Relaxed structures: Bi(0001) on HfO2(101) (tetragonal zirconia structure)

The metal film is strained to fit the substrate, and the learned potential PET-MAD placed it. DFT then relaxed the substrate's upper half and the film's two nearest planes, with the rest of the film rigid.

The substrate's slab alone (36 Hf and 72 O atoms), relaxed in r2SCAN+rVV10:
108
Lattice="-6.2853 10.7058 0 -6.2853 -10.7058 0 0 0 30.9192" pbc="T T F"
O -7.322 -5.54 5.5
O -7.322 -1.971 5.5
O -7.322 1.598 5.5
O -1.037 1.598 5.5
O -7.322 5.166 5.5
O -7.322 8.735 5.5
O -4.501 -7.182 5.749
O -4.501 -3.613 5.749
O -10.786 -0.045 5.749
O -4.501 -0.045 5.749
O -4.501 3.524 5.749
O -4.501 7.093 5.749
Hf -5.469 -8.986 6.359
Hf -5.469 -5.418 6.359
Hf -8.534 -3.506 6.448
Hf -2.248 -3.506 6.448
Hf -5.469 -1.849 6.359
Hf -8.534 0.063 6.448
Hf -2.248 0.063 6.448
Hf -5.469 1.719 6.359
Hf -8.534 3.631 6.448
Hf -2.248 3.631 6.448
Hf -5.469 5.288 6.359
Hf -5.469 8.857 6.359
O -9.366 -5.347 7.045
O -9.366 -1.778 7.045
O -3.081 -1.778 7.045
O -9.366 1.79 7.045
O -3.081 1.79 7.045
O -9.366 5.359 7.045
O -6.664 -7.262 7.266
O -6.664 -3.693 7.266
O -6.664 -0.125 7.266
O -0.379 -0.125 7.266
O -6.664 3.444 7.266
O -6.664 7.013 7.266
O -5.237 -5.47 8.417
O -5.237 -1.901 8.417
O -11.522 1.667 8.417
O -5.237 1.667 8.417
O -5.237 5.236 8.417
O -5.237 8.805 8.417
O -8.788 -3.569 8.719
O -2.503 -3.569 8.719
O -8.788 0 8.719
O -2.503 0 8.719
O -8.788 3.569 8.719
O -2.503 3.569 8.719
Hf -6.492 -7.137 9.303
Hf -3.349 -5.353 9.303
Hf -6.492 -3.569 9.303
Hf -9.635 -1.784 9.303
Hf -3.349 -1.784 9.303
Hf -6.492 0 9.303
Hf -0.207 0 9.303
Hf -9.635 1.784 9.303
Hf -3.349 1.784 9.303
Hf -6.492 3.569 9.303
Hf -3.35 5.353 9.303
Hf -6.492 7.137 9.303
O -7.376 -5.357 9.901
O -7.376 -1.789 9.901
O -1.091 -1.789 9.901
O -7.376 1.78 9.901
O -1.091 1.78 9.901
O -7.376 5.349 9.901
O -4.611 -7.254 10.186
O -4.611 -3.685 10.186
O -10.897 -0.117 10.186
O -4.611 -0.117 10.186
O -4.611 3.452 10.186
O -4.611 7.021 10.186
O -9.482 -1.906 11.343
O -3.196 -1.906 11.343
O -9.482 1.662 11.343
O -3.196 1.662 11.343
O -9.482 5.231 11.343
O -3.196 5.231 11.343
O -6.76 -7.138 11.559
O -6.76 -3.57 11.559
O -6.76 -0.001 11.559
O -0.474 -0.001 11.559
O -6.76 3.568 11.559
O -6.76 7.136 11.559
Hf -4.387 -7.2 12.246
Hf -7.607 -5.303 12.152
Hf -4.387 -3.631 12.246
Hf -7.607 -1.734 12.152
Hf -1.322 -1.734 12.152
Hf -10.673 -0.062 12.246
Hf -4.387 -0.062 12.246
Hf -7.607 1.834 12.152
Hf -1.322 1.835 12.152
Hf -4.387 3.506 12.246
Hf -7.607 5.403 12.152
Hf -4.387 7.075 12.246
O -5.352 -8.967 12.861
O -5.352 -5.398 12.861
O -5.352 -1.83 12.861
O -5.352 1.739 12.861
O -5.352 5.308 12.861
O -5.352 8.876 12.861
O -8.81 -3.742 13.096
O -2.524 -3.742 13.096
O -8.81 -0.173 13.096
O -2.524 -0.173 13.096
O -8.81 3.396 13.096
O -2.524 3.396 13.096

The strained film alone (42 Bi atoms), relaxed in r2SCAN+rVV10:
42
Lattice="-6.2853 10.7058 0 -6.2853 -10.7058 0 0 0 30.9192" pbc="T T F"
Bi -5.274 -6.722 15.531
Bi -8.866 -3.663 15.531
Bi -4.376 -2.134 15.531
Bi -7.968 0.925 15.531
Bi -3.478 2.454 15.531
Bi -7.07 5.513 15.531
Bi -6.172 10.101 15.531
Bi -7.961 -6.218 17.067
Bi -3.472 -4.688 17.067
Bi -7.063 -1.629 17.067
Bi -2.574 -0.1 17.067
Bi -10.655 1.429 17.067
Bi -6.165 2.959 17.067
Bi -5.267 7.547 17.067
Bi -7.033 -8.791 19.416
Bi -6.135 -4.203 19.416
Bi -1.645 -2.673 19.416
Bi -9.727 -1.144 19.416
Bi -5.237 0.385 19.416
Bi -8.829 3.444 19.416
Bi -4.339 4.974 19.416
Bi -5.237 -6.752 21.029
Bi -8.829 -3.693 21.029
Bi -4.339 -2.163 21.029
Bi -7.931 0.895 21.029
Bi -3.441 2.425 21.029
Bi -7.033 5.484 21.029
Bi -6.135 10.072 21.029
Bi -7.931 -6.242 23.428
Bi -3.441 -4.713 23.428
Bi -7.033 -1.654 23.428
Bi -2.543 -0.124 23.428
Bi -10.624 1.405 23.428
Bi -6.135 2.934 23.428
Bi -5.237 7.523 23.428
Bi -7.033 -8.791 25.04
Bi -6.135 -4.203 25.04
Bi -1.645 -2.673 25.04
Bi -9.727 -1.144 25.04
Bi -5.237 0.385 25.04
Bi -8.829 3.444 25.04
Bi -4.339 4.974 25.04
